Relaxed crystal structures

TlBi3O4I2 (Amm2), relaxed in r2SCAN+rVV10:
{"group": "Amm2", "cell": {"a": 5.711, "b": 5.694, "c": 13.879}, "sites": [["Tl", "2a", 0, 0, 0], ["Bi", "2a", 0, 0, 0.3028], ["Bi", "2b", 0.5, 0, 0.4601], ["Bi", "2b", 0.5, 0, 0.8037], ["O", "8f", 0.2631, 0.2369, 0.3802], ["I", "2a", 0, 0, 0.6583], ["I", "2b", 0.5, 0, 0.1465]]}

LaBi2O4I (P4/mmm), relaxed in r2SCAN+rVV10:
{"group": "P4/mmm", "cell": {"a": 3.995, "c": 9.665}, "sites": [["La", "1a", 0, 0, 0], ["Bi", "2h", 0.5, 0.5, 0.2637], ["O", "4i", 0, 0.5, 0.1554], ["I", "1b", 0, 0, 0.5]]}

BaBiO2I (Cmcm), relaxed in r2SCAN+rVV10:
{"group": "Cmcm", "cell": {"a": 6.082, "b": 13.957, "c": 5.848}, "sites": [["Ba", "4c", 0, 0.3979, 0.25], ["Bi", "4c", 0, 0.0699, 0.25], ["I", "4c", 0, 0.7475, 0.25], ["O", "8e", 0.2219, 0, 0]]}

La4BiO4I (C2/m), relaxed in r2SCAN+rVV10:
{"group": "C2/m", "cell": {"a": 13.857, "b": 4.151, "c": 8.335, "beta": 108.13}, "sites": [["Bi", "2a", 0, 0, 0], ["I", "2c", 0, 0, 0.5], ["La", "4i", 0.6662, 0, 0.3199], ["La", "4i", 0.656, 0, 0.8402], ["O", "4i", 0.7566, 0, 0.1264], ["O", "4i", 0.7408, 0, 0.622]]}

La4BiO4I (P4/mmm), relaxed in r2SCAN+rVV10:
{"group": "P4/mmm", "cell": {"a": 4.182, "c": 13.153}, "sites": [["Bi", "1a", 0, 0, 0], ["La", "2h", 0.5, 0.5, 0.1478], ["O", "4i", 0, 0.5, 0.2501], ["La", "2g", 0, 0, 0.3236], ["I", "1d", 0.5, 0.5, 0.5]]}

La4BiO4I (Cmmm), relaxed in r2SCAN+rVV10:
{"group": "Cmmm", "cell": {"a": 5.87, "b": 13.182, "c": 5.878}, "sites": [["Bi", "2a", 0, 0, 0], ["I", "2c", 0.5, 0, 0.5], ["La", "4i", 0, 0.3366, 0], ["La", "4j", 0, 0.1588, 0.5], ["O", "8m", 0.25, 0.25, 0.2554]]}

Ce4BiO4I (P4/mmm), relaxed in r2SCAN+rVV10:
{"group": "P4/mmm", "cell": {"a": 4.099, "c": 12.847}, "sites": [["Bi", "1a", 0, 0, 0], ["Ce", "2h", 0.5, 0.5, 0.1486], ["O", "4i", 0, 0.5, 0.2509], ["Ce", "2g", 0, 0, 0.3296], ["I", "1d", 0.5, 0.5, 0.5]]}

Y4BiO4I (P4/mmm), relaxed in r2SCAN+rVV10:
{"group": "P4/mmm", "cell": {"a": 3.953, "c": 12.488}, "sites": [["Bi", "1a", 0, 0, 0], ["Y", "2h", 0.5, 0.5, 0.1609], ["O", "4i", 0, 0.5, 0.2548], ["Y", "2g", 0, 0, 0.3297], ["I", "1d", 0.5, 0.5, 0.5]]}

La4BiO4I (C2/m), relaxed in r2SCAN+rVV10:
{"group": "C2/m", "cell": {"a": 18.171, "b": 4.174, "c": 16.649, "beta": 133.7}, "sites": [["Bi", "4i", 0.0042, 0, 0.1327], ["I", "4i", 0.002, 0, 0.3825], ["La", "4i", 0.6544, 0, 0.1117], ["La", "4i", 0.6621, 0, 0.3652], ["La", "4i", 0.6597, 0, 0.8758], ["La", "4i", 0.6682, 0, 0.6296], ["O", "4i", 0.7536, 0, 0.0649], ["O", "4i", 0.7561, 0, 0.3157], ["O", "4i", 0.7437, 0, 0.5581], ["O", "4i", 0.7436, 0, 0.8096]]}

La4BiO4I (Pmmn), relaxed in r2SCAN+rVV10:
{"group": "Pmmn", "origin": 2, "cell": {"a": 4.153, "b": 13.169, "c": 8.327}, "sites": [["Bi", "2a", 0.25, 0.25, 0.1309], ["I", "2a", 0.25, 0.25, 0.6239], ["La", "4e", 0.25, 0.5847, 0.6363], ["La", "4e", 0.25, 0.5932, 0.1119], ["O", "4e", 0.25, 0.4935, 0.877], ["O", "4e", 0.25, 0.5092, 0.3734]]}

BaBiO2I (P4/mmm), relaxed in r2SCAN+rVV10:
{"group": "P4/mmm", "cell": {"a": 4.114, "c": 14.2}, "sites": [["I", "1a", 0, 0, 0], ["Bi", "2h", 0.5, 0.5, 0.1584], ["O", "4i", 0, 0.5, 0.2286], ["Ba", "2g", 0, 0, 0.3318], ["I", "1d", 0.5, 0.5, 0.5]]}
